Relaxed structures from a DFT study of interstitial Ru in GaAl7N8 (Cm)

They can include metastable forms and reference structures, such as a clean host or a free molecule. Learned potentials proposed many of the starting structures, and made any amorphous part.

A periodic cell (Al56Ga8N64Ru, charge -1, atomic moments summing to 0.9 μB), relaxed in r2SCAN:
129
Lattice="-10.0192 -6.2314 0.0014 10.0192 -6.2314 -0.0014 -0.0004 -6.2314 10.7936" pbc="T T T"
N 3.048 -9.349 0.004
Ga 4.997 -9.346 0.015
Al 5.019 -6.231 0.01
N 8.054 -6.233 0.002
N -1.891 -3.116 0.008
Al 0.014 -3.113 0.017
N 0.609 -10.947 0.819
N 0.61 -7.762 0.788
Al -2.487 -10.897 0.914
Al 2.493 -10.916 0.904
Al -7.496 -7.788 0.907
N -4.413 -7.761 0.913
Al -2.532 -7.795 0.875
Al 2.5 -7.783 0.913
N 5.661 -7.759 0.906
Al 7.537 -7.793 0.904
N -4.373 -4.711 0.906
Al -2.494 -4.669 0.901
Al 2.518 -4.684 0.915
N 5.638 -4.705 0.928
N 0.623 -4.626 0.916
N 0.626 -1.597 0.927
Al -0.074 -7.785 2.505
Al 0.037 -10.928 2.613
N 3.234 -7.735 2.645
N 3.219 -10.99 2.656
Al -4.989 -10.904 2.711
N -1.867 -10.891 2.708
Al -9.997 -7.778 2.702
N -6.893 -7.799 2.703
Al -4.991 -7.793 2.706
N -1.948 -7.791 2.653
Al 5.084 -7.764 2.688
N 8.141 -7.784 2.702
Al -4.94 -4.704 2.69
N -1.896 -4.662 2.695
N 3.137 -4.672 2.704
Al 0.008 -4.64 2.688
N 0.902 -9.395 2.882
Al 2.691 -9.384 3.456
N 0.61 -12.456 3.596
Al 2.522 -12.467 3.586
Al -2.452 -12.448 3.605
Al -7.484 -9.354 3.602
N -4.401 -9.347 3.606
Al -2.484 -9.341 3.612
N 5.632 -9.35 3.586
Al 7.528 -9.342 3.59
N -4.352 -6.248 3.573
Al -2.463 -6.236 3.597
Al 2.529 -6.243 3.619
N 5.687 -6.216 3.569
N 0.601 -6.138 3.552
N 0.636 -3.093 3.551
Ru 0.94 -8.174 4.475
Ga -4.986 -12.467 5.399
N -1.896 -12.464 5.416
Al 0.013 -12.485 5.4
N 3.048 -12.462 5.394
Ga 5.003 -12.451 5.395
N 3.181 -9.389 5.393
Al 5.05 -9.354 5.397
N 8.076 -9.351 5.392
N -6.9 -9.335 5.404
Al -4.988 -9.348 5.411
N -1.93 -6.225 5.413
Al -0.037 -6.191 5.429
N 3.126 -6.176 5.419
Ga 0.014 -3.116 5.385
N -2.136 -9.387 5.482
Ga -0.257 -9.523 5.719
Al -2.483 -14.029 6.307
N 0.62 -14.002 6.318
Al 2.514 -14.021 6.304
Al -7.495 -10.889 6.31
Al 2.507 -10.889 6.293
N 5.641 -10.877 6.33
Al 7.519 -10.903 6.311
N -4.425 -7.804 6.339
Al -2.54 -7.765 6.34
Al 2.534 -7.768 6.283
N 5.654 -7.826 6.322
N 0.625 -4.682 6.321
Al -2.58 -10.962 6.358
N 0.61 -11.046 6.431
N -4.434 -10.885 6.358
N 0.617 -7.636 6.505
N -1.891 -14.02 8.103
Al 0.013 -14.024 8.098
N 3.103 -14.026 8.104
Al 4.997 -14.02 8.113
N -6.925 -10.9 8.116
Al -5.036 -10.911 8.123
N -1.912 -10.918 8.126
N 3.111 -10.902 8.097
Al 5.006 -10.9 8.096
N 8.129 -10.918 8.101
N -1.929 -7.788 8.133
N 3.134 -7.802 8.099
Al 5.019 -7.801 8.094
Al 0.015 -4.689 8.099
Al -0.009 -10.937 8.168
Al -0.024 -7.782 8.166
Al -2.476 -15.588 8.994
N 0.59 -15.586 8.977
Al 2.487 -15.579 9
Al -7.506 -12.478 8.989
N -4.421 -12.472 8.995
Al -2.526 -12.476 8.999
N 0.633 -12.475 8.961
Al 2.525 -12.46 8.998
N 5.591 -12.457 8.999
Al 7.49 -12.458 9.003
N -4.402 -9.351 8.969
Al -2.511 -9.352 9.013
N 0.588 -9.359 9.022
N 5.649 -9.353 8.957
Al 2.498 -9.346 8.986
N 0.623 -6.237 8.971
N -1.897 -15.58 10.792
Al 0.022 -15.594 10.781
N -6.909 -12.472 10.786
Al -5.016 -12.464 10.792
N -1.968 -12.458 10.787
N 3.118 -12.458 10.79
Ga -0.015 -12.422 10.762
N 3.055 -9.354 10.79
Ga 5.003 -9.357 10.787
Ga -0.015 -6.268 10.768

A periodic cell (Al56Ga8N64Ru, charge +1, atomic moments summing to 0.9 μB), relaxed in r2SCAN:
129
Lattice="-10.0192 -6.2314 0.0014 10.0192 -6.2314 -0.0014 -0.0004 -6.2314 10.7936" pbc="T T T"
N -1.899 -9.347 0.007
Al 0.008 -9.347 0.009
N 3.054 -9.347 -0.001
N -6.929 -6.242 0.015
Al -5.018 -6.24 0.001
Ga -0.024 -6.242 0.004
N 3.09 -6.222 0.014
Al 5.001 -6.222 -0.001
Ga 9.995 -6.221 0.002
Al 7.474 -7.77 0.846
Al -2.545 -4.692 0.848
Al -2.507 -10.896 0.908
N 0.615 -10.877 0.932
Al 2.512 -10.905 0.911
Al -7.512 -7.798 0.917
N -4.402 -7.759 0.927
Al -2.507 -7.799 0.908
N 0.615 -7.817 0.932
Al 2.512 -7.789 0.911
N 5.61 -7.758 0.914
N -4.409 -4.704 0.915
Al 2.507 -4.666 0.916
N 5.617 -4.703 0.925
N 0.578 -4.624 0.937
N 0.577 -1.608 0.937
Ru -0.854 -3.115 1.778
Al -5.006 -10.907 2.704
N -1.892 -10.896 2.701
Al 0.007 -10.876 2.707
N 3.136 -10.898 2.698
N -6.916 -7.779 2.713
Al -5.006 -7.787 2.704
N -1.892 -7.799 2.701
Al 0.007 -7.819 2.707
N 3.136 -7.797 2.698
Al 5.028 -7.788 2.701
N 8.123 -7.744 2.746
Al -4.991 -4.674 2.702
N -1.896 -4.719 2.748
N 3.104 -4.685 2.712
Al 0.144 -13.887 2.866
Al 0.144 -4.808 2.866
Al -2.492 -12.438 3.608
Al 2.561 -12.43 3.618
Al -7.436 -9.347 3.641
N -4.421 -9.347 3.598
Al -2.514 -9.347 3.591
N 0.644 -9.348 3.564
Al 2.538 -9.348 3.601
N 5.6 -9.347 3.606
Al -2.492 -6.256 3.607
Al 2.56 -6.265 3.619
N -4.382 -6.235 3.562
N 5.637 -6.227 3.561
N 0.663 -12.365 3.664
Al 7.47 -9.347 3.664
N 0.663 -6.33 3.664
N 0.704 -3.116 3.671
Ga -4.995 -12.465 5.405
N -1.886 -12.465 5.396
N 3.079 -12.464 5.413
Al 0.016 -12.445 5.437
N -6.883 -9.347 5.436
Al -4.987 -9.347 5.41
N -1.951 -9.347 5.385
Ga 0.006 -9.347 5.392
N 3.122 -9.347 5.402
Al 5.022 -9.347 5.413
N 8.079 -9.347 5.425
Ga -4.995 -6.228 5.405
N -1.886 -6.229 5.396
Al 0.017 -6.25 5.437
N 3.079 -6.23 5.414
Ga 0.007 -15.579 5.466
Al -2.489 -14.012 6.316
N 0.626 -13.973 6.346
Al 2.521 -14.02 6.32
Al -7.498 -10.905 6.321
N -4.382 -10.875 6.319
Al -2.496 -10.914 6.282
N 0.638 -10.929 6.313
Al 2.528 -10.901 6.305
N 5.641 -10.872 6.324
Al 7.531 -10.913 6.314
N -4.382 -7.818 6.319
Al -2.496 -7.781 6.282
N 0.638 -7.765 6.313
Al 2.528 -7.793 6.305
N 5.642 -7.821 6.324
N 0.626 -4.721 6.346
Al 0.008 -17.143 8.119
Al -4.987 -14.018 8.102
N -1.89 -14.015 8.106
Al 0.008 -14.015 8.119
N 3.11 -14.019 8.112
Al 5.004 -14.015 8.088
N -6.91 -10.907 8.113
Al -5.016 -10.911 8.089
N -1.89 -10.922 8.06
Al 0.004 -10.925 8.058
N 3.138 -10.913 8.093
Al 5.032 -10.908 8.1
N 8.129 -10.911 8.105
N -1.89 -7.773 8.06
Al 0.004 -7.77 8.058
N 3.138 -7.782 8.093
N -4.41 -9.347 8.926
Al -2.526 -9.347 8.88
N 0.665 -9.348 8.853
Al -2.481 -15.579 8.998
N 0.592 -15.579 9.006
Al 2.496 -15.579 8.994
Al -7.497 -12.469 9
N -4.417 -12.457 9
Al -2.515 -12.459 8.978
Al 2.522 -12.457 8.999
N 5.603 -12.469 8.999
Al 7.505 -12.467 8.976
N 0.624 -12.449 8.97
Al 2.559 -9.348 8.951
N 5.64 -9.347 8.961
N 0.624 -6.246 8.97
Al 0.076 -9.348 10.538
N -1.944 -9.347 10.61
N -1.966 -12.476 10.782
N 8.053 -12.45 10.781
Ga -5.015 -9.347 10.769
N 3.033 -9.348 10.783
Ga 5.005 -9.347 10.791

A periodic cell (Al56Ga8N64Ru, charge +3, atomic moments summing to 0.9 μB), relaxed in r2SCAN:
129
Lattice="-10.0192 -6.2314 0.0014 10.0192 -6.2314 -0.0014 -0.0004 -6.2314 10.7936" pbc="T T T"
N -2.068 -3.116 0.072
Al -2.536 -10.88 0.899
N 0.594 -10.877 0.922
Al 2.49 -10.892 0.903
N -4.456 -7.765 0.915
Al -2.536 -7.815 0.899
N 0.594 -7.818 0.922
Al 2.49 -7.802 0.903
N 5.557 -7.743 0.921
Al 7.395 -7.694 0.858
Al -2.625 -4.77 0.859
N -4.463 -4.72 0.922
N 5.563 -4.698 0.913
Al -7.435 -7.708 0.955
Al 2.584 -4.754 0.954
N 0.62 -4.663 0.951
N 0.62 -1.568 0.95
Ru -0.766 -3.116 1.623
Al -5 -10.912 2.719
N -1.915 -10.902 2.689
Al -0.013 -10.859 2.698
N 3.103 -10.897 2.693
Al 4.984 -10.903 2.703
N -6.918 -7.769 2.729
Al -5 -7.783 2.719
N -1.914 -7.794 2.688
Al -0.013 -7.836 2.697
N 3.103 -7.798 2.693
Al 4.984 -7.791 2.703
N 8.149 -7.811 2.666
N -1.87 -4.653 2.667
N 3.102 -4.694 2.728
Al 0.125 -13.823 2.818
Al 0.124 -4.873 2.819
N 0.583 -3.116 3.475
Al -2.495 -12.436 3.606
Al 2.54 -12.415 3.627
Al -7.474 -9.347 3.6
N -4.429 -9.347 3.598
Al -2.522 -9.347 3.603
N 0.618 -9.348 3.567
Al 2.508 -9.347 3.601
N 5.587 -9.347 3.589
Al -2.495 -6.259 3.606
Al 2.54 -6.279 3.627
N -4.376 -6.216 3.553
N 5.643 -6.246 3.551
N 0.638 -12.349 3.663
Al 7.443 -9.348 3.653
N 0.638 -6.346 3.663
Ga -4.998 -12.461 5.406
N -1.897 -12.462 5.389
N 3.074 -12.466 5.402
Al 0.002 -12.433 5.441
N -6.93 -9.347 5.389
Al -5.01 -9.347 5.404
N -1.954 -9.347 5.393
Ga -0.001 -9.347 5.404
N 3.104 -9.347 5.396
Al 5.003 -9.347 5.403
N 8.066 -9.347 5.392
Ga 9.998 -9.347 5.412
Al 0.002 -6.261 5.441
Ga -4.999 -6.232 5.406
N -1.897 -6.232 5.389
N 3.074 -6.228 5.402
Al -2.5 -14.013 6.302
N 0.611 -13.989 6.301
Al 2.511 -14.023 6.301
Al -7.508 -10.903 6.303
N -4.394 -10.869 6.32
Al -2.504 -10.899 6.305
N 0.624 -10.928 6.33
Al 2.514 -10.909 6.287
N 5.638 -10.869 6.304
Al 7.519 -10.914 6.3
N -4.394 -7.825 6.32
Al -2.504 -7.796 6.305
N 0.624 -7.766 6.33
Al 2.515 -7.785 6.287
N 5.638 -7.825 6.304
N 0.611 -4.705 6.301
Al -4.984 -14.001 8.075
N -1.906 -14.019 8.091
Al -0.005 -14.025 8.091
N 3.105 -14.032 8.092
N -6.915 -10.894 8.094
Al -5.016 -10.897 8.094
N -1.89 -10.901 8.108
Al 0.002 -10.912 8.086
N 3.147 -10.936 8.067
Al 5.035 -10.925 8.074
N 8.113 -10.907 8.089
Al 10.014 -10.901 8.089
Al -5.016 -7.797 8.093
N -1.89 -7.794 8.108
Al 0.001 -7.782 8.086
N 3.147 -7.758 8.067
Al 2.607 -9.347 8.824
N 0.689 -9.347 8.879
Al -2.502 -15.579 8.984
N 0.577 -15.579 8.989
Al 2.481 -15.579 8.981
Al -7.504 -12.451 8.974
N -4.419 -12.454 8.991
Al -2.522 -12.466 8.969
N 0.618 -12.46 8.956
Al 2.515 -12.474 8.973
N 5.6 -12.471 8.989
Al 7.497 -12.46 8.968
N -4.387 -9.347 8.965
Al -2.499 -9.347 8.984
N 5.597 -9.347 8.952
N 0.618 -6.235 8.955
Al 0.851 -9.347 10.654
N -1.929 -15.579 10.788
Al -0.015 -15.579 10.783
N 3.027 -15.579 10.783
Ga 4.969 -15.578 10.779
Al -5.038 -12.465 10.768
N -1.983 -12.491 10.78
Ga -0.043 -12.499 10.763
N 3.082 -12.476 10.783
Al 4.981 -12.461 10.767
N -6.937 -12.449 10.785
N 8.037 -12.436 10.78
Ga 9.976 -12.427 10.761
N 2.867 -9.347 10.771
Ga 4.989 -9.347 10.772

A periodic cell (Al56Ga8N64Ru, atomic moments summing to 1.8 μB), relaxed in r2SCAN:
129
Lattice="-10.0192 -6.2314 0.0014 10.0192 -6.2314 -0.0014 -0.0004 -6.2314 10.7936" pbc="T T T"
Ga 0.003 -12.462 0.007
N -1.908 -9.346 0.01
Al -0.003 -9.347 0.007
N 3.053 -9.35 -0.001
N -6.911 -6.231 0.013
Al -5.011 -6.231 0.009
N -1.963 -6.232 0.002
N 3.111 -6.233 0
N 8.071 -6.227 0.005
Ga -5.016 -3.123 0.002
N -1.895 -3.121 0.01
Al 0.014 -3.12 0.007
Al -2.512 -10.9 0.906
N 0.613 -10.875 0.917
Al 2.505 -10.911 0.905
Al -7.499 -7.789 0.909
N -4.406 -7.757 0.927
Al -2.514 -7.792 0.907
N 0.597 -7.814 0.906
Al 2.485 -7.787 0.882
Al 7.541 -7.788 0.891
N 5.653 -7.749 0.874
N -4.397 -4.71 0.924
Al -2.505 -4.678 0.903
Al 2.519 -4.681 0.905
N 5.616 -4.7 0.914
N 0.63 -4.643 0.92
N 0.629 -1.593 0.921
N 3.082 -7.788 2.646
Al 5.055 -7.764 2.614
Al -5.002 -10.884 2.695
N -1.913 -10.904 2.687
Al -0.031 -10.914 2.679
N 3.105 -10.917 2.694
Al 5.005 -10.901 2.705
Al -9.98 -7.776 2.695
N -6.912 -7.79 2.712
Al -5.005 -7.785 2.71
N -1.924 -7.781 2.692
Al -0.033 -7.78 2.676
N 8.17 -7.768 2.68
N -1.854 -4.698 2.679
Al 0.031 -4.691 2.69
N 3.112 -4.672 2.706
N 5.752 -9.375 3.493
N 0.516 -9.348 3.483
Al 7.615 -9.349 3.485
N 5.67 -6.197 3.53
Al -2.471 -12.453 3.585
N 0.603 -12.453 3.598
Al 2.506 -12.457 3.605
Al 2.382 -9.399 3.561
Al -7.498 -9.349 3.61
N -4.409 -9.338 3.605
Al -2.485 -9.345 3.607
N -4.392 -6.223 3.57
Al -2.495 -6.232 3.592
N 0.595 -6.242 3.592
Al 2.492 -6.233 3.593
N 0.603 -3.119 3.573
Ru 4.157 -8.204 4.764
Al 0.002 -12.462 5.391
N 3.056 -12.469 5.411
N -1.885 -12.446 5.38
Ga -4.966 -12.35 5.421
Ga 0.139 -9.354 5.405
N 2.486 -9.394 5.43
N 7.932 -9.366 5.405
N -6.918 -9.339 5.41
Al -5 -9.325 5.402
N -1.91 -9.349 5.394
Ga 9.996 -9.346 5.4
N -1.877 -6.262 5.376
Ga -5.009 -6.239 5.409
Al 0.01 -6.231 5.388
N 2.977 -6.179 5.43
Al 5.859 -9.448 5.462
N 0.586 -14.001 6.32
Al 2.501 -14.024 6.308
Al -7.542 -10.874 6.325
Al -2.453 -10.881 6.306
Al 2.437 -10.942 6.338
N -4.365 -10.823 6.346
N -4.378 -7.824 6.326
Al -2.468 -7.814 6.302
N 0.564 -4.684 6.331
Al -2.401 -13.93 6.367
N 0.539 -11.006 6.375
N 5.763 -10.996 6.398
Al 7.643 -11.034 6.383
Al 2.369 -7.784 6.383
N 5.772 -7.76 6.414
N 0.507 -7.699 6.382
Al 0.03 -17.14 8.137
N -1.851 -14.011 8.142
Al 0.034 -14.015 8.127
N 3.11 -14.023 8.098
N -6.915 -10.899 8.106
Al -5.01 -10.901 8.113
N -1.918 -10.911 8.122
Al -0.024 -10.917 8.127
N 3.124 -10.906 8.102
Al 5.017 -10.906 8.106
Al -5 -7.788 8.099
N -1.929 -7.787 8.125
Al -0.039 -7.782 8.138
N 3.105 -7.794 8.123
Al 5.004 -7.795 8.102
N 8.165 -10.919 8.154
Al -2.48 -15.576 9.006
N 0.61 -15.577 9.008
Al 2.508 -15.576 8.998
Al -7.493 -12.466 9.011
N -4.429 -12.463 9.008
Al -2.527 -12.462 9.006
N 0.64 -12.458 8.974
Al 2.532 -12.458 8.999
N 5.598 -12.462 9.003
Al 7.495 -12.469 9.015
Al -2.507 -9.351 9.009
N 0.584 -9.35 9.001
Al 2.49 -9.354 8.99
N -4.397 -9.347 8.965
N 5.644 -9.349 8.957
N 0.635 -6.237 8.977
Ga -0.009 -12.459 10.792
Al 5.009 -12.455 10.785
N 3.053 -9.35 10.792
Ga 5.003 -9.343 10.786

A periodic cell (Al28Ga4N32Ru, atomic moments summing to 1.8 μB), relaxed in r2SCAN:
65
Lattice="-5.0094 -6.2314 -5.3961 5.0094 -6.2314 5.3961 -5.0098 -6.2314 5.3975" pbc="T T T"
Al -4.993 -7.771 -2.765
Al -7.338 -9.357 -1.954
N -4.493 -9.356 -1.966
Al -2.559 -9.359 -1.9
N -4.37 -6.278 -1.801
Al -2.473 -6.272 -1.816
Al -2.454 -3.124 -1.796
N -2.572 -9.357 -0.102
N -7.082 -9.358 -0.049
Ga -4.772 -9.356 -0.046
N -1.941 -6.244 -0.024
N -1.868 -3.127 -0.003
Al -7.338 -10.986 0.935
N -4.525 -11.008 0.944
Al -2.634 -10.971 0.861
N 0.797 -10.985 0.938
N -4.523 -7.706 0.945
Al -2.633 -7.743 0.861
N 0.796 -7.729 0.938
Al -2.483 -4.686 0.865
N 0.64 -4.657 0.873
N 0.639 -1.594 0.873
Ru -0.855 -9.356 1.243
N -1.857 -13.991 2.634
N -1.855 -4.725 2.638
Al 0.019 -4.711 2.632
N -6.883 -14.042 2.655
Al -4.979 -14.045 2.664
N -1.918 -10.958 2.702
Al 0.074 -10.969 2.727
N -6.87 -10.926 2.744
Al -4.993 -10.934 2.736
Al -4.994 -7.78 2.736
N -1.918 -7.756 2.704
Al 0.073 -7.747 2.728
N -4.246 -15.589 3.437
N -4.379 -12.506 3.55
Al -2.493 -12.495 3.578
N -4.397 -9.357 3.58
Al -2.497 -9.358 3.567
N 0.672 -9.358 3.57
N -4.378 -6.209 3.551
Al -2.492 -6.221 3.581
N 0.64 -6.206 3.594
Al 2.537 -6.21 3.58
Al -4.124 -15.589 5.26
Ga -4.996 -12.499 5.382
N -1.867 -12.437 5.353
Al 0.006 -12.438 5.368
Al -4.978 -9.358 5.382
N -1.933 -9.357 5.363
Ga 0.013 -9.359 5.384
N -1.865 -6.276 5.356
Al 0.007 -6.277 5.367
Ga -4.996 -6.215 5.383
N 3.068 -6.238 5.372
Al -2.33 -13.959 6.327
Al -2.486 -10.911 6.257
N 0.64 -10.942 6.283
Al -2.487 -7.805 6.257
N 0.638 -7.774 6.282
Al 2.525 -7.799 6.257
N -1.862 -14.018 8.136
N -1.871 -10.905 8.051
Al 0.032 -10.902 8.06

A periodic cell (Al56Ga8N64Ru, atomic moments summing to 1.8 μB), relaxed in r2SCAN:
129
Lattice="-10.0192 -6.2314 0.0014 10.0192 -6.2314 -0.0014 -0.0004 -6.2314 10.7936" pbc="T T T"
Ga -0.009 -6.226 0.009
Ga 10.01 -6.236 0.008
N -1.911 -3.116 0.002
Al 0.009 -3.115 0.005
Al -2.642 -10.963 0.883
Al -7.485 -7.809 0.902
N 5.59 -7.773 0.919
Al 7.507 -7.803 0.905
Al -2.642 -7.732 0.883
N -4.429 -4.689 0.919
Al -2.512 -4.66 0.906
Al 2.534 -4.654 0.901
N 0.622 -4.631 0.927
N 0.622 -1.599 0.927
N 0.746 -10.977 0.963
Al 2.602 -10.996 0.961
N -4.503 -7.686 0.97
N 0.746 -7.716 0.962
Al 2.601 -7.698 0.961
N 5.517 -4.777 0.969
Ru -0.883 -9.347 1.314
N -1.931 -10.952 2.741
N 3.148 -10.913 2.738
N -6.929 -7.788 2.72
Al -5.036 -7.776 2.731
N 3.147 -7.781 2.738
Al 5.035 -7.789 2.724
N 8.114 -7.8 2.699
N -1.931 -7.742 2.741
Al -4.984 -4.674 2.725
N -1.906 -4.663 2.7
Al 0.003 -4.66 2.7
N 3.091 -4.675 2.718
Al 4.983 -4.686 2.729
Al 0.003 -1.57 2.7
Al 0.043 -10.97 2.774
Al 0.043 -7.723 2.774
Al -2.503 -12.486 3.617
N 0.608 -12.502 3.636
Al 2.506 -12.475 3.614
Al -7.514 -9.347 3.607
N -4.431 -9.347 3.6
Al -2.53 -9.347 3.6
N 0.666 -9.346 3.599
Al 2.552 -9.347 3.62
N 5.615 -9.347 3.61
Al 7.516 -9.347 3.601
N -4.391 -6.224 3.582
Al -2.503 -6.208 3.618
N 0.608 -6.191 3.636
Al 2.506 -6.219 3.614
N 5.628 -6.238 3.581
N 0.613 -3.115 3.571
Ga -0.003 -15.578 5.406
N -1.9 -12.473 5.41
Al -0.001 -12.474 5.42
N 3.056 -12.457 5.403
Ga 5.007 -12.458 5.405
N -6.91 -9.347 5.406
Al -5.001 -9.346 5.401
N -1.952 -9.347 5.397
Ga -0.004 -9.346 5.416
N 3.117 -9.347 5.418
Al 5.021 -9.346 5.411
N 8.063 -9.347 5.4
N -1.9 -6.22 5.41
Al -0.001 -6.219 5.42
N 3.056 -6.237 5.403
Ga 5.007 -6.235 5.405
Al -2.503 -14.019 6.309
N 0.622 -13.988 6.323
Al 2.511 -14.015 6.291
Al -7.509 -10.91 6.292
N -4.379 -10.871 6.311
Al -2.49 -10.91 6.299
N 0.606 -10.942 6.328
Al 2.497 -10.9 6.307
N 5.626 -10.878 6.318
Al 7.516 -10.906 6.307
N -4.379 -7.822 6.311
Al -2.49 -7.784 6.299
N 0.606 -7.751 6.328
Al 2.497 -7.793 6.307
N 5.626 -7.815 6.318
N 0.622 -4.704 6.323
N -1.888 -14.027 8.092
Al 0.004 -14.024 8.094
N 3.161 -13.99 8.067
Al -10.015 -10.901 8.095
N -6.859 -10.936 8.069
Al -4.971 -10.926 8.082
N -1.903 -10.908 8.1
Al 0.003 -10.906 8.108
N 3.085 -10.912 8.092
Al 4.976 -10.91 8.08
N 8.132 -10.899 8.09
Al -4.971 -7.768 8.082
N -1.903 -7.785 8.1
Al 0.003 -7.787 8.108
N 3.085 -7.782 8.092
Al 4.976 -7.784 8.079
Al 2.624 -15.578 8.847
Al -2.574 -15.579 8.937
N 0.735 -15.578 8.862
N 5.543 -9.347 8.867
Al -7.51 -12.464 8.988
N -4.406 -12.474 8.99
Al -2.504 -12.476 8.989
N 0.615 -12.473 8.961
Al 2.509 -12.462 8.987
N 5.613 -12.451 8.989
Al 7.515 -12.449 8.987
N -4.408 -9.347 8.957
Al -2.488 -9.347 8.995
N 0.595 -9.347 8.999
Al 2.517 -9.347 9.005
N 0.615 -6.22 8.962
N -2.549 -15.579 10.729
Al 0.822 -15.579 10.679
Ga -4.87 -15.578 10.785
N 2.919 -15.579 10.771
Ga 4.991 -15.578 10.784
N -6.903 -12.478 10.772
Al -5.024 -12.455 10.778
Al 4.995 -12.47 10.777
N 8.049 -12.484 10.79
N -1.97 -12.442 10.792
N 3.116 -12.447 10.771
N 3.092 -9.347 10.789

A periodic cell (Al28Ga4N32Ru, atomic moments summing to 1.8 μB), relaxed in r2SCAN:
65
Lattice="-5.0094 -6.2314 -5.3961 5.0094 -6.2314 5.3961 -5.0098 -6.2314 5.3975" pbc="T T T"
Al -5.022 -7.817 -2.693
Al -2.529 -9.363 -1.897
Al -7.496 -9.363 -1.809
N -4.419 -9.364 -1.85
Al -2.482 -6.275 -1.788
Al -2.474 -3.134 -1.76
N -4.372 -6.324 -1.749
N -1.919 -9.357 -0.209
N -6.919 -12.452 0.035
Al -5.027 -12.469 0.022
Ga -0.028 -12.476 0.019
N -6.978 -9.363 0.01
Ga -5.016 -9.362 -0.005
Al -5.027 -6.26 0.022
N -1.968 -6.233 0.014
Ga -0.028 -6.249 0.02
N -1.907 -3.132 0.037
Al -0.016 -3.133 0.035
Al -2.585 -10.963 0.894
Al -7.498 -10.916 0.939
N -4.443 -10.948 0.946
N 0.635 -10.915 0.925
N -4.444 -7.779 0.949
Al -2.585 -7.763 0.893
N 0.634 -7.81 0.925
Al -2.517 -4.684 0.921
N 0.602 -4.662 0.93
N 0.6 -1.602 0.928
Ru -1.181 -9.368 1.801
N -1.901 -14.06 2.708
N -6.911 -14.026 2.665
Al -5.026 -14.037 2.68
N -6.918 -10.927 2.735
Al -5.019 -10.933 2.733
Al -5.018 -7.795 2.735
N -1.902 -4.667 2.708
Al -0.013 -4.68 2.704
N -1.917 -11.091 2.841
Al 0.084 -11.037 2.794
Al 0.083 -7.69 2.794
N -1.916 -7.636 2.833
N -4.374 -15.596 3.52
N -4.427 -12.506 3.58
N -4.464 -9.365 3.629
N 0.648 -9.364 3.614
N -4.425 -6.221 3.579
N 0.639 -6.172 3.648
Al 2.529 -6.222 3.61
Al -2.537 -12.563 3.654
Al -2.592 -9.363 3.661
Al -2.535 -6.166 3.652
Al -4.922 -15.593 5.267
N -1.911 -12.509 5.432
N -1.978 -9.364 5.425
Ga -0.027 -9.363 5.416
N 3.041 -6.261 5.412
Al -2.489 -14.043 6.338
N 0.602 -10.963 6.313
Al -2.518 -10.944 6.293
Al -2.519 -7.785 6.292
N 0.602 -7.765 6.313
Al 2.492 -7.813 6.318
N -1.908 -14.035 8.134
N -1.903 -10.932 8.063
Al -0.017 -10.923 8.076
